Relaxed structures from a DFT study of the reaction Si-CH3 + NH3 → Si-NH2 + CH4 of one molecule with one Si-CH3 bond in porous organosilicate glass (SiCOH) with two methyl groups to three Si (modelled as Si27C18O45H54)

They can include metastable forms, forms that only their symmetry keeps from distorting, and reference structures, such as a clean host or a free molecule. Many lattices were held, and may come from another functional. Learned potentials proposed many of the starting structures, and made any amorphous part.

A cell of the film after the reaction, with the volatile product taken out (17 C, 53 H, 1 N, 45 O and 27 Si atoms), relaxed in r2SCAN+rVV10:
143
Lattice="13.2797 -0.2623 0.3669 -0.2554 13.3476 0.0317 0.3638 0.0324 12.6453" pbc="T T T"
O 5.895 4.714 0.215
O 4.027 11.381 0.259
Si 6.517 3.248 0.417
O 9.986 1.546 0.559
O 3.254 0.443 0.658
O 8.107 3.384 0.659
O 4.047 6.481 0.734
Si 3.571 8.02 0.821
O 4.888 8.962 0.766
O 6.583 10.95 0.81
Si 11.856 4.642 1.084
Si 11.94 12.314 1.121
Si 7.32 12.322 1.194
O 11.536 8.305 1.257
Si 9.391 2.765 1.426
H 1.234 2.466 1.546
O 10.512 3.895 1.61
O 6.485 0.04 1.708
O 5.83 2.582 1.722
H 12.387 1.28 1.837
H 0.511 5.934 1.808
O 11.836 10.865 1.831
H 2.773 3.234 1.944
Si 2.927 0.818 2.203
C 2.076 2.443 2.244
O 2.767 8.215 2.196
O 0.41 9.357 2.157
C 12.226 0.316 2.33
Si 12.112 9.362 2.331
O 8.417 12.032 2.346
C 12.864 5.197 2.517
Si 5.85 1.229 2.604
H 11.264 0.366 2.85
O 8.97 2.221 2.883
O 1.811 12.987 2.939
O 4.343 0.872 3.027
H 13.019 0.153 3.063
H 12.306 5.926 3.115
Si 1.703 9.053 3.09
H 1.705 2.679 3.246
H 13.136 4.356 3.162
O 2.401 10.464 3.505
O 11.351 9.11 3.736
O 6.713 1.433 3.958
Si 8.449 11.944 3.976
Si 1.917 11.882 4.132
Si 8.319 1.595 4.229
H 6.016 11.775 4.242
H 0.844 7.107 4.321
H 6.766 10.18 4.272
O 9.73 11.073 4.412
O 8.933 0.114 4.505
C 1.251 8.086 4.588
C 6.881 11.215 4.611
O 0.407 11.694 4.699
H 11.54 -0.04 4.998
H 8.721 8.129 4.971
Si 10.537 9.779 4.971
H 4.103 12.386 5.136
H 2.127 7.927 5.225
H 0.495 8.622 5.173
C 3.065 12.4 5.473
H 8.147 3.638 5.572
C 8.651 2.673 5.676
C 9.416 8.528 5.715
H 6.844 11.224 5.705
H 3.101 0.069 5.781
H 9.726 2.862 5.76
C 11.922 -0.156 6.012
H 9.995 7.69 6.117
O 11.576 10.318 6.104
H 12.573 0.697 6.237
Si 12.574 11.598 6.234
H 2.966 11.725 6.33
H 8.834 8.957 6.536
H 8.309 2.2 6.602
H 11.067 -0.131 6.695
O 0.027 11.792 7.322
H 1.636 1.295 7.488
H 10.928 1.882 7.7
H 2.774 0.159 8.243
H 2.911 3.777 8.157
C 1.805 0.651 8.359
H 6.047 0.748 8.41
N 11.09 2.26 8.624
H 4.335 4.703 8.64
Si 0.184 12.783 8.604
H 6.819 2.317 8.693
H 10.452 3.021 8.818
C 3.315 4.436 8.934
H 2.717 5.351 8.94
H 1.055 8.971 9.018
O 12.299 -0.058 9.127
C 6.612 1.338 9.138
H 13.421 4.353 9.099
H 1.863 1.286 9.248
H 7.571 0.842 9.323
H 2.246 7.679 9.256
H 2.754 9.374 9.273
C 1.956 8.686 9.572
Si 11.592 1.2 9.85
O 0.449 11.853 9.907
H 0.454 5.78 10.047
C 13.167 4.625 10.127
H 6.178 5.863 10.078
H 12.106 4.895 10.15
H 4.859 7.043 10.227
H 11.342 7.617 10.234
H 5.185 9.725 10.361
H 6.227 11.16 10.449
O 4.26 2.277 10.482
Si 3.294 3.577 10.569
O 10.343 0.654 10.745
Si 5.687 1.534 10.712
H 6.907 9.555 10.747
C 5.654 6.527 10.774
O 12.638 1.916 10.867
O 1.791 3.088 10.941
C 6.023 10.182 10.897
H 11.486 9.224 10.966
H 6.374 7.277 11.114
C 11.193 8.185 11.157
O 2.649 12.422 11.21
O 5.344 0.073 11.345
Si 13.493 3.233 11.294
H 10.124 8.18 11.394
Si 1.662 8.77 11.389
Si 1.156 11.808 11.356
O 6.607 2.381 11.75
O 3.839 4.541 11.759
O 0.488 7.742 11.84
O 1.202 10.266 11.828
Si 5.018 5.566 12.212
O 3.027 8.386 12.168
Si 3.864 12.778 12.219
Si 10.176 0.252 12.3
Si 12.168 7.483 12.548
O 0.362 12.658 12.469
O 8.439 12.973 12.546
Si 5.644 10.392 12.687
O 13.067 3.633 12.81
O 11.748 5.937 12.814
O 11.032 12.514 12.758

A cell of the film after the reaction, with the volatile product taken out (17 C, 53 H, 1 N, 45 O and 27 Si atoms), relaxed in r2SCAN+rVV10:
143
Lattice="13.2797 -0.2623 0.3669 -0.2554 13.3476 0.0317 0.3638 0.0324 12.6453" pbc="T T T"
O 5.983 4.654 0.216
O 4.101 11.318 0.247
Si 6.598 3.186 0.423
O 3.336 0.38 0.648
O 10.063 1.474 0.558
O 8.189 3.315 0.665
O 4.126 6.416 0.734
Si 3.646 7.954 0.822
O 4.96 8.9 0.76
O 6.653 10.891 0.811
Si 11.939 4.573 1.084
Si 12.022 12.248 1.117
Si 7.402 12.26 1.186
O 11.608 8.24 1.253
Si 9.474 2.693 1.428
H 1.329 2.425 1.54
O 10.599 3.819 1.61
O 6.578 -0.011 1.7
O 5.91 2.528 1.731
H 12.475 1.215 1.83
H 0.585 5.886 1.808
O 11.922 10.8 1.829
H 2.884 3.179 1.899
O 0.49 9.283 2.144
Si 3.013 0.765 2.192
C 2.183 2.401 2.223
O 2.85 8.151 2.201
C 12.309 0.253 2.324
Si 12.192 9.295 2.325
O 8.502 11.966 2.334
C 12.946 5.131 2.517
Si 5.935 1.168 2.603
H 11.344 0.308 2.84
O 9.055 2.147 2.886
O 1.884 12.947 2.934
O 4.428 0.803 3.019
H 13.098 0.089 3.061
H 12.38 5.846 3.123
Si 1.783 8.998 3.083
H 1.833 2.655 3.228
H 13.235 4.289 3.153
O 2.474 10.418 3.478
O 11.437 9.046 3.734
O 6.794 1.368 3.96
Si 8.525 11.869 3.965
Si 1.992 11.831 4.117
Si 8.401 1.521 4.23
H 6.835 10.107 4.215
H 6.09 11.704 4.217
H 0.913 7.072 4.338
O 9.803 10.998 4.405
O 9.005 0.035 4.503
C 1.334 8.05 4.594
C 6.952 11.133 4.579
O 0.481 11.641 4.685
H 11.612 -0.099 4.992
H 8.81 8.056 4.975
Si 10.62 9.711 4.968
H 4.178 12.331 5.123
H 2.214 7.886 5.224
H 0.589 8.598 5.181
C 3.141 12.335 5.463
H 8.248 3.564 5.577
C 8.741 2.593 5.679
C 9.508 8.456 5.718
H 6.908 11.118 5.672
H 3.173 -0.002 5.787
H 9.818 2.771 5.764
C 11.994 -0.214 6.006
H 10.091 7.619 6.115
O 11.657 10.261 6.098
H 12.641 0.642 6.232
Si 12.653 11.543 6.225
H 3.047 11.647 6.31
H 8.929 8.882 6.542
H 8.394 2.123 6.604
H 11.139 -0.193 6.69
O 0.113 11.739 7.31
H 1.745 1.231 7.491
H 11.005 1.832 7.699
H 2.868 0.077 8.239
H 2.969 3.74 8.152
C 1.905 0.581 8.358
H 6.172 0.705 8.404
N 11.152 2.205 8.628
H 4.416 4.637 8.624
Si 0.271 12.726 8.594
H 6.924 2.278 8.713
H 0.246 4.561 8.731
H 10.484 2.94 8.827
C 3.395 4.384 8.928
H 2.813 5.31 8.949
H 1.136 8.885 9.011
O 12.391 -0.103 9.109
C 6.72 1.293 9.147
H 7.681 0.805 9.341
H 1.972 1.209 9.251
H 2.359 7.623 9.256
H 2.823 9.331 9.273
C 2.041 8.623 9.569
Si 11.675 1.143 9.844
O 0.523 11.794 9.9
H 6.211 5.818 10.045
C 13.256 4.566 10.124
H 12.192 4.825 10.133
H 0.532 5.724 10.053
H 11.395 7.55 10.234
H 4.964 7.057 10.285
H 5.272 9.661 10.354
H 6.315 11.095 10.446
O 4.348 2.219 10.467
Si 3.381 3.519 10.559
O 10.431 0.587 10.741
Si 5.772 1.474 10.709
H 6.991 9.489 10.75
C 5.75 6.482 10.784
O 12.725 1.857 10.859
O 1.88 3.029 10.937
Si 0.3 3.435 10.923
C 6.108 10.118 10.894
H 11.496 9.153 10.984
H 6.52 7.18 11.124
C 11.232 8.105 11.164
O 2.726 12.362 11.199
O 5.423 0.01 11.331
Si 1.233 11.747 11.347
H 10.165 8.066 11.404
Si 1.734 8.706 11.384
O 3.934 4.482 11.747
O 6.682 2.315 11.761
O 0.55 7.685 11.823
O 1.279 10.205 11.818
Si 5.107 5.507 12.212
O 3.091 8.315 12.175
Si 3.943 12.717 12.207
Si 10.259 0.182 12.294
Si 12.232 7.416 12.544
O 0.442 12.594 12.463
O 8.521 12.901 12.533
Si 5.719 10.329 12.682
O 13.154 3.568 12.807
O 11.825 5.867 12.817
O 11.114 12.444 12.754

A cell of the film after the gas was taken out (18 C, 54 H, 45 O and 27 Si atoms), relaxed in r2SCAN+rVV10:
144
Lattice="13.2797 -0.2623 0.3669 -0.2554 13.3476 0.0317 0.3638 0.0324 12.6453" pbc="T T T"
Si 6.663 3.199 0.263
O 10.135 1.474 0.395
O 3.381 0.373 0.501
O 8.255 3.31 0.506
O 4.196 6.42 0.58
O 5.042 8.899 0.615
Si 3.724 7.96 0.682
O 6.72 10.895 0.695
Si 12.001 4.573 0.952
Si 12.089 12.25 0.994
O 11.683 8.245 1.143
Si 7.444 12.281 1.056
Si 9.537 2.685 1.271
H 1.361 2.419 1.358
O 6.592 0.003 1.524
O 10.661 3.812 1.465
O 5.966 2.553 1.574
H 12.529 1.223 1.684
H 0.638 5.881 1.694
O 12.018 10.805 1.712
H 2.901 3.181 1.756
Si 3.049 0.769 2.039
O 0.567 9.272 2.032
C 2.2 2.395 2.059
O 2.936 8.151 2.067
C 12.37 0.265 2.188
Si 12.272 9.3 2.214
O 8.531 12.032 2.225
Si 5.973 1.187 2.438
C 12.999 5.122 2.394
H 11.406 0.319 2.705
O 9.108 2.127 2.719
H 0.005 4.539 2.66
O 1.938 12.944 2.792
H 13.161 0.112 2.925
O 4.464 0.839 2.863
H 12.428 5.832 3.002
Si 1.873 8.998 2.955
H 1.828 2.64 3.059
O 2.564 10.424 3.333
O 11.509 9.068 3.621
O 6.84 1.364 3.791
Si 8.582 11.911 3.853
Si 2.065 11.831 3.975
Si 8.44 1.546 4.077
H 6.912 10.129 4.125
H 6.155 11.722 4.128
H 1.026 7.074 4.227
O 9.873 11.038 4.251
O 9.056 0.074 4.406
C 1.441 8.056 4.474
C 7.024 11.158 4.483
O 0.561 11.612 4.55
H 11.694 -0.085 4.835
H 8.859 8.105 4.842
Si 10.678 9.752 4.836
H 4.246 12.376 4.97
H 2.325 7.902 5.101
H 0.696 8.603 5.061
H 8.297 3.669 5.275
C 3.211 12.355 5.316
C 8.724 2.684 5.484
H 3.221 0.011 5.643
C 9.552 8.509 5.586
H 6.99 11.147 5.577
H 9.795 2.809 5.67
C 12.122 -0.169 5.834
H 12.811 0.671 5.983
H 10.127 7.674 5.997
O 11.705 10.307 5.972
Si 12.731 11.567 6.082
H 3.139 11.663 6.162
H 8.262 2.296 6.396
H 8.967 8.947 6.4
H 11.309 -0.069 6.556
O 0.185 11.76 7.171
H 1.848 1.236 7.369
H 11.74 2.744 7.819
H 10.242 1.808 7.902
H 3.026 3.759 8.003
H 2.95 0.064 8.118
C 1.993 0.58 8.234
H 6.23 0.694 8.257
C 10.993 2.329 8.503
H 4.477 4.65 8.469
Si 0.34 12.744 8.456
H 7.056 2.229 8.581
H 0.363 4.61 8.605
C 3.458 4.4 8.78
H 2.88 5.328 8.809
H 1.194 8.872 8.884
O 12.471 -0.06 8.953
C 6.794 1.256 9.008
H 10.492 3.16 9.01
H 2.064 1.203 9.131
H 2.418 7.613 9.135
H 2.882 9.321 9.14
H 7.727 0.721 9.219
C 2.101 8.615 9.443
Si 11.727 1.158 9.717
O 0.569 11.807 9.763
H 0.599 5.75 9.947
H 6.241 5.86 9.863
C 13.338 4.59 9.995
H 12.273 4.842 9.984
H 4.981 7.078 10.141
H 11.464 7.553 10.124
H 5.372 9.694 10.206
O 4.415 2.222 10.296
H 6.421 11.121 10.326
Si 3.455 3.525 10.406
O 10.511 0.534 10.604
Si 5.832 1.471 10.558
C 5.785 6.508 10.619
H 7.086 9.508 10.619
O 12.809 1.874 10.702
O 1.953 3.043 10.796
Si 0.376 3.449 10.787
C 6.204 10.14 10.761
H 11.609 9.162 10.853
H 6.551 7.215 10.951
C 11.321 8.123 11.048
O 2.783 12.35 11.057
O 5.474 0.013 11.188
Si 1.284 11.752 11.208
H 10.255 8.113 11.294
Si 1.798 8.713 11.258
O 6.734 2.322 11.607
O 4.014 4.479 11.597
O 0.628 7.684 11.715
O 1.325 10.209 11.68
O 3.163 8.341 12.044
Si 5.179 5.519 12.052
Si 4 12.711 12.065
Si 10.321 0.162 12.163
O 0.499 12.606 12.324
Si 12.308 7.424 12.432
O 8.575 12.904 12.402
Si 5.796 10.335 12.547
O 13.221 3.578 12.668
O 6.431 4.706 12.689
O 11.892 5.875 12.694
O 4.533 11.348 12.749
O 11.163 12.422 12.65
